Relaxed structures from a DFT study of P at the coincidence interface of Cu(111) with Si-terminated 3C-SiC(111)

They can include metastable forms and reference structures, such as a clean host or a free molecule. Learned potentials proposed many of the starting structures, and made any amorphous part.

A periodic cell (C36Cu90PSi36), relaxed in r2SCAN with the first 31 atoms held:
163
Lattice="8.8487 2.1895 0 -6.3205 6.5684 0 0 0 24.6907" pbc="T T T"
Si -6.311 6.565 21.035
Si -2.102 2.193 21.056
Si 0.854 2.906 21.062
Si 3.801 3.646 21.059
Si -4.214 4.379 21.062
Si -1.255 5.106 21.078
Si 1.691 5.828 21.056
Si -3.354 7.295 21.056
Si -0.404 8.031 21.062
C 4.23 1.941 21.624
C 2.111 4.128 21.624
C 5.064 4.869 21.624
C 1.278 1.195 21.674
C 7.186 2.686 21.674
C -0.829 3.401 21.689
C -2.945 5.589 21.689
C 0.008 6.327 21.689
C 2.941 7.057 21.674
Cu 1.317 2.078 23.549
Cu -1.25 2.238 23.498
Cu 6.401 2.279 23.549
Cu -0.014 4.308 23.487
Cu -2.566 4.429 23.487
Cu -3.741 6.535 23.498
Cu 1.226 6.544 23.498
Cu -6.311 6.565 23.499
Cu -1.185 6.579 23.487
Cu 3.686 6.581 23.549
Cu 3.895 2.175 23.578
Cu 2.481 4.3 23.578
Cu 5.029 4.463 23.578
Cu -0.015 1.461 0.897
Cu 2.551 1.467 0.908
Cu 5.093 1.463 0.903
Cu 1.251 3.627 0.901
Cu -1.286 3.658 0.876
Cu 3.796 3.655 0.917
Cu 6.314 3.67 0.909
Cu 0.011 5.821 0.877
Cu 2.523 5.826 0.909
Cu -5.05 5.861 0.899
Cu -2.51 5.862 0.877
Cu 5.044 5.872 0.903
Cu 1.28 8.021 0.903
Cu 1.264 0.746 2.957
Cu -2.537 2.94 2.964
Cu -0.011 2.931 2.957
Cu 2.529 2.929 2.969
Cu 5.061 2.931 2.972
Cu 7.586 2.933 2.963
Cu -3.791 5.135 2.958
Cu -1.263 5.12 2.951
Cu 1.262 5.112 2.962
Cu 3.791 5.125 2.974
Cu -2.517 7.312 2.961
Cu 0.008 7.304 2.961
Cu 2.53 7.308 2.963
Cu 0 0.017 5.012
Cu -1.278 2.218 5.02
Cu 1.257 2.207 5.012
Cu 3.801 2.21 5.023
Cu 6.327 2.212 5.022
Cu -2.535 4.409 5.026
Cu -0.005 4.395 5.031
Cu 2.525 4.395 5.025
Cu 5.048 4.402 5.033
Cu -3.787 6.597 5.02
Cu -1.257 6.585 5.028
Cu 1.261 6.579 5.025
Cu 3.791 6.592 5.024
Cu -0.038 1.48 7.045
Cu 2.536 1.492 7.066
Cu 5.087 1.48 7.082
Cu -1.289 3.686 7.092
Cu 1.253 3.659 7.085
Cu 3.789 3.681 7.097
Cu 6.293 3.685 7.091
Cu 0.008 5.846 7.11
Cu -5.053 5.884 7.069
Cu -2.526 5.881 7.097
Cu 2.524 5.874 7.079
Cu 5.036 5.875 7.098
Cu 1.266 8.05 7.064
Cu 1.248 0.803 9.108
P 2.518 2.934 9.083
Cu 7.553 2.946 9.107
Cu -0.07 2.953 9.131
Cu -3.802 5.178 9.143
Cu 0.021 7.311 9.149
Cu 2.539 7.33 9.11
Cu -2.576 2.971 9.165
Cu 5.036 2.961 9.199
Cu 1.277 5.086 9.189
Cu 3.777 5.133 9.194
Cu -1.277 5.158 9.179
Cu -2.514 7.367 9.166
Cu 0.01 0.06 11.119
Cu -1.313 2.201 11.181
Cu 6.317 2.176 11.22
Cu 1.237 2.336 11.161
Cu 1.323 6.591 11.198
Cu 3.848 6.644 11.211
Cu -3.795 6.68 11.202
Cu -0.052 4.44 11.287
Cu -2.534 4.46 11.269
Cu -1.252 6.622 11.271
Cu 3.782 2.253 11.377
Cu 5.078 4.432 11.393
Cu 2.545 4.465 11.41
Si 0.854 2.922 13.44
Si -4.178 4.371 13.449
Si 6.76 4.352 13.448
Si -1.249 5.104 13.433
Si -6.306 6.554 13.445
Si 2.954 0.735 13.455
Si 3.801 3.639 13.477
Si 1.712 5.835 13.457
Si -0.418 8.001 13.455
C 1.268 1.216 14.105
C 4.226 1.935 14.123
C 7.174 2.653 14.106
C -0.834 3.398 14.1
C 2.116 4.131 14.122
C 5.078 4.854 14.109
C -2.929 5.597 14.108
C 0.019 6.308 14.114
C 2.979 7.046 14.107
Si 1.273 1.213 15.998
Si 4.224 1.938 16.017
Si 7.174 2.663 16.001
Si -0.831 3.399 16.001
Si 2.12 4.13 16.015
Si 5.072 4.855 16.012
Si -2.934 5.592 16.006
Si 0.015 6.314 16.009
Si 2.97 7.047 16.002
C -0.413 1.695 16.625
C 2.538 2.425 16.636
C 5.492 3.154 16.635
C -2.515 3.888 16.633
C 0.431 4.612 16.638
C 3.386 5.346 16.634
C -4.621 6.079 16.627
C -1.67 6.804 16.639
C 1.281 7.531 16.628
Si -0.412 1.698 18.52
Si 2.539 2.425 18.531
Si 5.49 3.158 18.532
Si -2.518 3.89 18.534
Si 0.43 4.613 18.536
Si 3.382 5.346 18.531
Si -4.622 6.078 18.52
Si -1.671 6.806 18.537
Si 1.276 7.535 18.521
C 3.803 3.643 19.146
C -6.309 6.563 19.142
C -2.091 2.187 19.151
C 0.851 2.906 19.154
C -4.207 4.38 19.153
C -1.253 5.103 19.17
C 1.692 5.836 19.151
C -3.36 7.288 19.152
C -0.402 8.024 19.154

A periodic cell (C36Cu90PSi36), relaxed in r2SCAN with the first 31 atoms held:
163
Lattice="8.8487 2.1895 0 -6.3205 6.5684 0 0 0 24.6907" pbc="T T T"
Si -6.311 6.565 21.035
Si -2.102 2.193 21.056
Si 0.854 2.906 21.062
Si 3.801 3.646 21.059
Si -4.214 4.379 21.062
Si -1.255 5.106 21.078
Si 1.691 5.828 21.056
Si -3.354 7.295 21.056
Si -0.404 8.031 21.062
C 4.23 1.941 21.624
C 2.111 4.128 21.624
C 5.064 4.869 21.624
C 1.278 1.195 21.674
C 7.186 2.686 21.674
C -0.829 3.401 21.689
C -2.945 5.589 21.689
C 0.008 6.327 21.689
C 2.941 7.057 21.674
Cu 1.317 2.078 23.549
Cu -1.25 2.238 23.498
Cu 6.401 2.279 23.549
Cu -0.014 4.308 23.487
Cu -2.566 4.429 23.487
Cu -3.741 6.535 23.498
Cu 1.226 6.544 23.498
Cu -6.311 6.565 23.499
Cu -1.185 6.579 23.487
Cu 3.686 6.581 23.549
Cu 3.895 2.175 23.578
Cu 2.481 4.3 23.578
Cu 5.029 4.463 23.578
Cu -0.024 1.459 0.899
Cu 2.54 1.465 0.909
Cu 5.082 1.462 0.906
Cu 1.239 3.626 0.901
Cu -1.295 3.656 0.877
Cu 3.785 3.655 0.921
Cu 6.302 3.67 0.907
Cu 0.001 5.82 0.877
Cu 2.511 5.827 0.91
Cu -5.059 5.861 0.901
Cu -2.521 5.86 0.879
Cu 5.031 5.872 0.903
Cu 1.268 8.02 0.902
Cu 1.244 0.743 2.964
Cu -2.557 2.939 2.961
Cu -0.031 2.927 2.958
Cu 2.506 2.927 2.973
Cu 5.042 2.932 2.971
Cu 7.562 2.93 2.96
Cu -3.811 5.128 2.963
Cu -1.284 5.119 2.953
Cu 1.24 5.109 2.963
Cu 3.766 5.125 2.978
Cu -2.541 7.31 2.962
Cu -0.013 7.298 2.961
Cu 2.51 7.311 2.965
Cu -1.31 2.212 5.016
Cu 1.231 2.204 5.022
Cu 3.77 2.21 5.022
Cu 6.292 2.203 5.019
Cu 8.814 2.212 5.019
Cu -2.561 4.399 5.035
Cu -0.037 4.392 5.031
Cu 2.488 4.387 5.034
Cu 5.012 4.404 5.024
Cu -3.817 6.585 5.021
Cu -1.294 6.586 5.031
Cu 1.234 6.576 5.021
Cu 3.753 6.589 5.032
Cu -0.06 1.489 7.058
Cu 2.513 1.475 7.067
Cu 5.023 1.489 7.094
Cu -1.316 3.671 7.101
Cu 1.214 3.655 7.102
Cu 3.734 3.674 7.106
Cu 6.237 3.673 7.062
Cu 2.47 5.842 7.096
Cu -5.106 5.876 7.072
Cu -2.564 5.859 7.103
Cu -0.041 5.871 7.09
Cu 4.992 5.875 7.095
Cu 1.224 8.052 7.064
Cu 1.197 0.796 9.105
P -0.146 2.922 9.133
Cu 7.497 2.937 9.102
Cu -0.04 7.31 9.147
Cu 2.469 7.318 9.114
Cu 2.497 2.945 9.176
Cu -2.642 2.976 9.158
Cu 4.998 2.963 9.176
Cu -1.333 5.143 9.193
Cu 1.194 5.085 9.184
Cu 3.716 5.14 9.186
Cu -3.868 5.179 9.151
Cu -2.563 7.346 9.157
Cu 8.792 2.215 11.131
Cu -1.402 2.204 11.171
Cu 6.259 2.172 11.206
Cu 1.116 2.32 11.168
Cu 1.249 6.571 11.2
Cu 3.773 6.639 11.234
Cu -3.865 6.711 11.18
Cu 3.706 2.25 11.325
Cu -0.126 4.438 11.308
Cu 4.987 4.409 11.348
Cu -2.629 4.473 11.302
Cu -1.317 6.621 11.274
Cu 2.47 4.439 11.388
Si -2.076 2.165 13.449
Si 0.856 2.925 13.441
Si -1.233 5.095 13.444
Si -3.351 7.291 13.444
Si -0.408 8.001 13.447
Si 3.816 3.637 13.469
Si -4.166 4.365 13.455
Si 1.723 5.841 13.453
Si -6.292 6.559 13.45
C 1.285 1.216 14.101
C 4.234 1.932 14.113
C 7.184 2.652 14.103
C -0.826 3.394 14.117
C 2.129 4.132 14.109
C 5.088 4.85 14.11
C -2.916 5.591 14.11
C 0.03 6.31 14.113
C 2.99 7.048 14.108
Si 1.283 1.212 15.996
Si 4.231 1.937 16.012
Si 7.183 2.662 15.999
Si -0.824 3.396 16.007
Si 2.128 4.13 16.01
Si 5.08 4.854 16.012
Si -2.925 5.588 16.008
Si 0.024 6.314 16.009
Si 2.978 7.047 16.002
C -0.404 1.692 16.626
C 2.546 2.426 16.632
C 5.499 3.151 16.633
C -2.509 3.886 16.638
C 0.44 4.612 16.637
C 3.393 5.345 16.632
C -4.612 6.078 16.626
C -1.662 6.803 16.637
C 1.289 7.531 16.628
Si -0.406 1.696 18.52
Si 2.544 2.426 18.53
Si 5.495 3.157 18.531
Si -2.515 3.889 18.536
Si 0.436 4.613 18.536
Si 3.386 5.346 18.53
Si -4.618 6.077 18.52
Si -1.666 6.806 18.536
Si 1.281 7.534 18.521
C 3.807 3.643 19.145
C -6.305 6.562 19.142
C -2.087 2.185 19.151
C 0.855 2.906 19.154
C -4.204 4.38 19.154
C -1.249 5.103 19.169
C 1.696 5.836 19.151
C -3.356 7.288 19.151
C -0.398 8.023 19.154

A periodic cell (C36Cu91PSi36), relaxed in r2SCAN with the first 31 atoms held:
164
Lattice="8.8487 2.1895 0 -6.3205 6.5684 0 0 0 24.6907" pbc="T T T"
Si -6.311 6.565 21.035
Si -2.102 2.193 21.056
Si 0.854 2.906 21.062
Si 3.801 3.646 21.059
Si -4.214 4.379 21.062
Si -1.255 5.106 21.078
Si 1.691 5.828 21.056
Si -3.354 7.295 21.056
Si -0.404 8.031 21.062
C 4.23 1.941 21.624
C 2.111 4.128 21.624
C 5.064 4.869 21.624
C 1.278 1.195 21.674
C 7.186 2.686 21.674
C -0.829 3.401 21.689
C -2.945 5.589 21.689
C 0.008 6.327 21.689
C 2.941 7.057 21.674
Cu 1.317 2.078 23.549
Cu -1.25 2.238 23.498
Cu 6.401 2.279 23.549
Cu -0.014 4.308 23.487
Cu -2.566 4.429 23.487
Cu -3.741 6.535 23.498
Cu 1.226 6.544 23.498
Cu -6.311 6.565 23.499
Cu -1.185 6.579 23.487
Cu 3.686 6.581 23.549
Cu 3.895 2.175 23.578
Cu 2.481 4.3 23.578
Cu 5.029 4.463 23.578
Cu 0.032 1.448 0.885
Cu 2.597 1.455 0.894
Cu 5.14 1.454 0.89
Cu -1.239 3.646 0.865
Cu 1.294 3.611 0.891
Cu 3.841 3.642 0.905
Cu 6.361 3.658 0.896
Cu 0.058 5.808 0.862
Cu 2.57 5.813 0.898
Cu -5.001 5.85 0.884
Cu -2.464 5.851 0.861
Cu 5.09 5.862 0.889
Cu 1.328 8.007 0.884
Cu 1.357 0.724 2.934
Cu -2.447 2.917 2.935
Cu 0.078 2.903 2.937
Cu 2.62 2.902 2.949
Cu 7.676 2.906 2.935
Cu -3.695 5.112 2.931
Cu -1.171 5.099 2.922
Cu 1.354 5.085 2.933
Cu 3.882 5.099 2.947
Cu -2.422 7.289 2.933
Cu 0.103 7.28 2.931
Cu 2.626 7.291 2.935
Cu 5.151 2.911 2.952
Cu -1.152 2.176 4.979
Cu 1.388 2.173 4.983
Cu 3.932 2.171 4.993
Cu 6.458 2.17 4.983
Cu 2.658 4.349 4.992
Cu -2.395 4.37 4.986
Cu 0.13 4.356 4.984
Cu 5.18 4.37 5.001
Cu 1.403 6.541 4.968
Cu -6.187 6.556 4.981
Cu -3.654 6.559 4.973
Cu -1.123 6.553 4.987
Cu 3.928 6.552 4.971
Cu 2.705 1.449 7.017
Cu 0.134 1.459 7.012
Cu -1.092 3.634 7.039
Cu 6.47 3.622 7.037
Cu -4.872 5.803 7
Cu -2.359 5.832 7.037
Cu 0.193 5.817 7.018
Cu 2.721 5.806 7.01
Cu 1.448 7.988 7.014
Cu 5.254 1.439 7.053
Cu 1.431 3.611 7.059
Cu 3.966 3.619 7.067
Cu 5.229 5.844 7.054
Cu 1.418 0.693 8.936
Cu 7.767 2.838 9.047
Cu -1.04 5.134 9.03
Cu 1.542 5.102 9.044
Cu -2.34 2.878 9.051
Cu 0.165 2.918 9.143
Cu 2.739 2.868 9.128
Cu 4.03 5.07 9.089
Cu 0.243 7.235 9.109
Cu -2.306 7.309 9.072
Cu 2.786 7.266 9.054
Cu 5.277 2.88 9.167
Cu -3.543 5.149 9.199
Cu 2.537 1.135 10.98
Cu -1.078 1.949 11.148
Cu -1.937 4.15 11.076
Cu 0.321 4.738 11.117
Cu 4.065 6.431 11.123
Cu -5.935 6.534 11.138
Cu 6.702 2.029 11.23
Cu 2.851 4.29 11.22
Cu 1.681 6.593 11.177
Cu -1.116 6.654 11.18
P 1.039 2.667 11.342
Cu 5.409 4.444 11.274
Cu 4.382 2.369 11.501
Cu -3.252 5.758 11.933
Si 6.731 4.369 13.429
Si -1.282 5.109 13.43
Si 1.648 5.834 13.441
Si -0.457 8.017 13.445
Si 2.896 0.78 13.544
Si 3.789 3.672 13.477
Si 4.569 6.549 13.518
Si 2.481 8.732 13.455
Si 0.824 2.902 13.584
C 4.189 1.958 14.141
C 7.126 2.669 14.117
C -0.871 3.409 14.111
C 2.09 4.137 14.126
C 5.053 4.869 14.131
C -2.978 5.597 14.134
C -0.034 6.319 14.112
C 2.903 7.041 14.146
C 1.21 1.199 14.165
Si 1.236 1.206 16.043
Si 4.197 1.951 16.036
Si 7.14 2.671 16.008
Si -0.865 3.408 16.015
Si 2.096 4.137 16.027
Si 5.048 4.865 16.027
Si -2.97 5.597 16.031
Si -0.021 6.322 16.008
Si 2.923 7.048 16.026
C -0.448 1.702 16.64
C 2.508 2.428 16.647
C 5.465 3.163 16.648
C -2.542 3.897 16.648
C 0.405 4.62 16.64
C 3.36 5.349 16.647
C -4.655 6.074 16.648
C -1.701 6.811 16.645
C 1.241 7.539 16.639
Si -0.432 1.702 18.53
Si 2.522 2.429 18.541
Si 5.473 3.162 18.541
Si -2.534 3.894 18.546
Si 0.415 4.617 18.539
Si 3.365 5.348 18.54
Si -4.641 6.076 18.536
Si -1.688 6.81 18.544
Si 1.255 7.538 18.528
C 2.522 8.755 19.146
C -2.107 2.19 19.157
C 0.835 2.91 19.157
C 3.788 3.646 19.151
C -1.267 5.107 19.172
C 1.677 5.84 19.154
C 4.627 6.569 19.16
C -3.376 7.289 19.156
C -0.419 8.027 19.158

A slab (C36Cu91PSi36, net moment 3 μB), relaxed in r2SCAN with the first 31 atoms held:
164
Lattice="8.8487 2.1895 0 -6.3205 6.5684 0 0 0 35.41" pbc="T T F"
Si -2.102 2.193 14.074
Si 0.854 2.906 14.081
Si 3.801 3.646 14.077
Si -4.214 4.379 14.081
Si -1.255 5.105 14.096
Si 1.691 5.828 14.074
Si -6.311 6.565 14.053
Si -3.354 7.295 14.074
Si -0.404 8.031 14.081
C 4.23 1.941 14.643
C 2.111 4.127 14.643
C 5.064 4.869 14.643
C 1.278 1.195 14.693
C 7.186 2.686 14.693
C -0.829 3.401 14.708
C -2.944 5.589 14.708
C 0.008 6.327 14.708
C 2.941 7.057 14.693
Cu -1.25 2.238 16.516
Cu -0.014 4.308 16.505
Cu -2.566 4.429 16.505
Cu -3.741 6.535 16.516
Cu 1.226 6.544 16.516
Cu -6.311 6.565 16.517
Cu -1.185 6.579 16.505
Cu 1.317 2.078 16.568
Cu 3.895 2.175 16.596
Cu 6.401 2.278 16.568
Cu 2.481 4.3 16.596
Cu 5.029 4.463 16.596
Cu 3.686 6.581 16.568
P 1.257 7.538 4.715
Si 3.845 3.659 6.406
Si -3.332 7.26 6.403
Si 2.418 8.642 6.449
Si 6.738 4.346 6.517
Si -1.249 5.136 6.515
Si 1.653 5.991 6.452
Si 4.633 6.567 6.516
Si -0.274 7.982 6.466
Si 0.846 2.917 6.723
C 1.244 1.17 6.924
C 2.114 4.183 6.929
C 4.274 1.927 6.968
C -0.841 3.404 7.081
C 5.065 4.863 7.119
C -2.941 5.592 7.112
C 7.169 2.691 7.208
C -0.003 6.305 7.213
C 2.979 7.045 7.2
Si 4.249 1.935 8.95
Si 1.262 1.195 8.982
Si -0.836 3.403 9.043
Si 2.115 4.152 8.988
Si 5.064 4.856 9.019
Si -2.937 5.599 9.016
Si 7.168 2.676 9.061
Si 0.004 6.319 9.066
Si 2.962 7.05 9.053
C 2.541 2.426 9.537
C -0.401 1.701 9.633
C 5.477 3.155 9.638
C -2.522 3.892 9.634
C 0.437 4.61 9.643
C 3.377 5.341 9.635
C -4.622 6.086 9.629
C -1.683 6.817 9.642
C 1.275 7.538 9.665
Si -0.405 1.7 11.545
Si 2.541 2.427 11.519
Si 5.481 3.156 11.546
Si 3.374 5.341 11.549
Si -4.625 6.086 11.541
Si -2.52 3.891 11.552
Si 0.435 4.613 11.559
Si -1.677 6.816 11.551
Si 1.272 7.538 11.555
C -2.092 2.186 12.15
C 3.796 3.641 12.142
C -4.211 4.381 12.148
C -3.364 7.296 12.149
C 0.858 2.907 12.151
C -1.254 5.107 12.168
C 1.691 5.837 12.162
C -6.309 6.566 12.153
C -0.408 8.027 12.165
Cu -0.008 1.45 18.612
Cu 2.556 1.457 18.619
Cu 5.099 1.453 18.612
Cu -1.279 3.649 18.587
Cu 1.256 3.616 18.612
Cu 3.802 3.644 18.627
Cu 6.319 3.66 18.62
Cu 0.019 5.811 18.586
Cu 2.53 5.816 18.619
Cu -5.043 5.852 18.611
Cu -2.504 5.854 18.586
Cu 5.051 5.864 18.613
Cu 1.288 8.01 18.612
Cu 1.27 0.724 20.68
Cu -2.525 2.916 20.676
Cu -0.004 2.907 20.672
Cu 2.533 2.909 20.686
Cu 5.067 2.908 20.687
Cu 7.591 2.907 20.68
Cu -3.783 5.112 20.674
Cu -1.257 5.101 20.66
Cu 1.269 5.092 20.674
Cu 3.801 5.103 20.688
Cu -2.513 7.291 20.674
Cu 0.017 7.281 20.673
Cu 2.54 7.288 20.68
Cu -1.264 2.176 22.739
Cu 1.263 2.176 22.741
Cu 3.796 2.176 22.74
Cu 6.327 2.173 22.741
Cu -2.524 4.369 22.735
Cu -0.001 4.364 22.735
Cu 2.53 4.366 22.74
Cu 5.061 4.367 22.74
Cu -3.786 6.558 22.739
Cu -1.258 6.554 22.735
Cu 1.269 6.552 22.739
Cu 3.798 6.558 22.741
Cu 2.532 8.744 22.744
Cu -0.002 1.448 24.804
Cu 2.527 1.448 24.803
Cu 5.056 1.447 24.805
Cu -1.265 3.637 24.803
Cu 1.263 3.637 24.803
Cu 3.792 3.637 24.803
Cu 6.32 3.635 24.804
Cu -5.055 5.828 24.805
Cu -2.527 5.827 24.803
Cu 0.001 5.825 24.804
Cu 2.529 5.827 24.805
Cu 5.056 5.827 24.803
Cu 1.264 8.014 24.806
Cu 1.259 0.712 26.86
Cu -2.532 2.9 26.861
Cu -0.005 2.901 26.86
Cu 2.525 2.9 26.861
Cu 5.052 2.9 26.861
Cu 7.579 2.899 26.861
Cu -3.795 5.09 26.86
Cu -1.268 5.089 26.861
Cu 1.262 5.089 26.862
Cu 3.79 5.09 26.862
Cu -2.532 7.279 26.861
Cu -0.004 7.277 26.862
Cu 2.527 7.279 26.861
Cu -1.268 2.168 28.902
Cu 1.26 2.17 28.902
Cu 3.788 2.168 28.903
Cu 6.316 2.168 28.903
Cu -2.531 4.358 28.903
Cu -0.003 4.359 28.903
Cu 2.525 4.359 28.904
Cu 5.053 4.357 28.904
Cu -3.797 6.548 28.901
Cu -1.268 6.547 28.903
Cu 1.261 6.548 28.903
Cu 3.79 6.547 28.903
Cu 2.524 8.737 28.902

A slab (C36Cu91PSi36, net moment 5.5 μB), relaxed in r2SCAN with the first 31 atoms held:
164
Lattice="8.8487 2.1895 0 -6.3205 6.5684 0 0 0 35.41" pbc="T T F"
Si -2.102 2.193 14.074
Si 0.854 2.906 14.081
Si 3.801 3.646 14.077
Si -4.214 4.379 14.081
Si -1.255 5.105 14.096
Si 1.691 5.828 14.074
Si -6.311 6.565 14.053
Si -3.354 7.295 14.074
Si -0.404 8.031 14.081
C 4.23 1.941 14.643
C 2.111 4.127 14.643
C 5.064 4.869 14.643
C 1.278 1.195 14.693
C 7.186 2.686 14.693
C -0.829 3.401 14.708
C -2.944 5.589 14.708
C 0.008 6.327 14.708
C 2.941 7.057 14.693
Cu -1.25 2.238 16.516
Cu -0.014 4.308 16.505
Cu -2.566 4.429 16.505
Cu -3.741 6.535 16.516
Cu 1.226 6.544 16.516
Cu -6.311 6.565 16.517
Cu -1.185 6.579 16.505
Cu 1.317 2.078 16.568
Cu 3.895 2.175 16.596
Cu 6.401 2.278 16.568
Cu 2.481 4.3 16.596
Cu 5.029 4.463 16.596
Cu 3.686 6.581 16.568
P 2.116 4.132 4.725
Si -2.098 2.182 6.478
Si 0.971 3.032 6.523
Si 3.64 3.692 6.526
Si -4.201 4.378 6.471
Si -1.26 5.106 6.469
Si 1.734 5.673 6.523
Si -6.317 6.566 6.477
Si -3.36 7.29 6.471
Si -0.41 8.027 6.479
C 1.276 1.244 7.047
C 2.944 7.023 7.047
C 4.205 1.969 7.053
C 7.171 2.672 7.094
C -0.803 3.405 7.051
C 5.036 4.85 7.053
C -2.94 5.592 7.09
C 0.034 6.302 7.051
C 2.114 4.132 7.458
Si 1.277 1.224 8.993
Si 4.214 1.95 8.999
Si 7.172 2.673 9.002
Si -0.824 3.407 8.997
Si 5.053 4.861 8.999
Si -2.94 5.592 8.996
Si 0.016 6.311 8.997
Si 2.956 7.04 8.992
Si 2.115 4.132 9.219
C -0.41 1.701 9.617
C 5.485 3.16 9.622
C -2.519 3.887 9.611
C -4.63 6.08 9.602
C -1.672 6.81 9.611
C 1.274 7.535 9.617
C 2.544 2.397 9.696
C 0.399 4.626 9.701
C 3.401 5.372 9.696
Si -0.411 1.702 11.528
Si 5.485 3.162 11.536
Si -2.521 3.891 11.537
Si -4.626 6.078 11.523
Si -1.673 6.809 11.537
Si 1.273 7.536 11.527
Si 2.543 2.409 11.573
Si 0.41 4.621 11.578
Si 3.392 5.362 11.573
C -6.311 6.565 12.145
C -2.092 2.188 12.153
C 0.848 2.908 12.172
C 3.803 3.645 12.162
C -4.2 4.39 12.172
C -1.268 5.109 12.187
C 1.689 5.841 12.169
C -3.36 7.276 12.169
C -0.406 8.026 12.156
Cu -0.008 1.45 18.612
Cu 2.555 1.458 18.62
Cu 5.098 1.454 18.613
Cu -1.278 3.649 18.587
Cu 1.256 3.618 18.613
Cu 3.802 3.644 18.628
Cu 6.32 3.66 18.621
Cu 0.018 5.813 18.587
Cu 2.531 5.817 18.62
Cu -5.043 5.853 18.612
Cu -2.505 5.854 18.586
Cu 5.051 5.863 18.614
Cu 1.287 8.011 18.612
Cu 1.27 0.725 20.68
Cu -2.525 2.918 20.675
Cu -0.004 2.908 20.672
Cu 2.532 2.91 20.686
Cu 5.068 2.909 20.688
Cu 7.591 2.908 20.681
Cu -3.783 5.112 20.673
Cu -1.258 5.102 20.66
Cu 1.268 5.094 20.674
Cu 3.8 5.104 20.688
Cu -2.513 7.292 20.674
Cu 0.017 7.283 20.672
Cu 2.539 7.29 20.681
Cu -1.265 2.178 22.739
Cu 1.263 2.177 22.741
Cu 3.796 2.177 22.74
Cu 6.327 2.174 22.741
Cu -2.525 4.37 22.735
Cu -0.001 4.365 22.735
Cu 2.53 4.368 22.74
Cu 5.061 4.368 22.74
Cu -3.786 6.559 22.739
Cu -1.258 6.555 22.735
Cu 1.269 6.553 22.739
Cu 3.798 6.56 22.741
Cu 2.532 8.745 22.744
Cu -0.002 1.449 24.804
Cu 2.527 1.45 24.803
Cu 5.056 1.448 24.805
Cu -1.266 3.638 24.802
Cu 1.263 3.639 24.803
Cu 3.791 3.638 24.803
Cu 6.319 3.637 24.804
Cu -5.055 5.829 24.805
Cu -2.527 5.829 24.803
Cu 0 5.827 24.804
Cu 2.529 5.828 24.805
Cu 5.056 5.828 24.803
Cu 1.264 8.015 24.806
Cu 1.258 0.714 26.86
Cu -2.533 2.902 26.861
Cu -0.005 2.903 26.86
Cu 2.524 2.902 26.861
Cu 5.051 2.901 26.861
Cu 7.579 2.901 26.861
Cu -3.795 5.092 26.86
Cu -1.268 5.091 26.861
Cu 1.261 5.091 26.862
Cu 3.789 5.091 26.862
Cu -2.533 7.28 26.861
Cu -0.004 7.279 26.862
Cu 2.526 7.281 26.861
Cu -1.269 2.17 28.902
Cu 1.259 2.172 28.902
Cu 3.787 2.171 28.903
Cu 6.315 2.17 28.903
Cu -2.532 4.36 28.903
Cu -0.004 4.361 28.903
Cu 2.525 4.361 28.904
Cu 5.052 4.36 28.904
Cu -1.269 6.549 28.904
Cu 3.789 6.55 28.903
Cu -3.798 6.55 28.901
Cu 1.26 6.55 28.904
Cu 2.523 8.739 28.902
